Relaxed surfaces of HfP (Fm-3m)

Miller indices refer to the conventional cell with roughly a = 5.2 Å. A slab's termination, or an adsorbate's site, needn't be the most stable one. Unless it was free, the lattice is the bulk crystal's, which may come from another functional.

A (100) slab (6 Hf and 6 P atoms), relaxed in r2SCAN:
12
Lattice="3.6943 0 0 0 3.6943 0 0 0 28.0613" pbc="T T F"
P 1.847 1.847 7.34
Hf 0 0 7.698
P 0 0 10.139
Hf 1.847 1.847 10.097
Hf 0 0 12.677
P 1.847 1.847 12.736
P 0 0 15.325
Hf 1.847 1.847 15.385
P 1.847 1.847 17.922
Hf 0 0 17.964
Hf 1.847 1.847 20.363
P 0 0 20.721
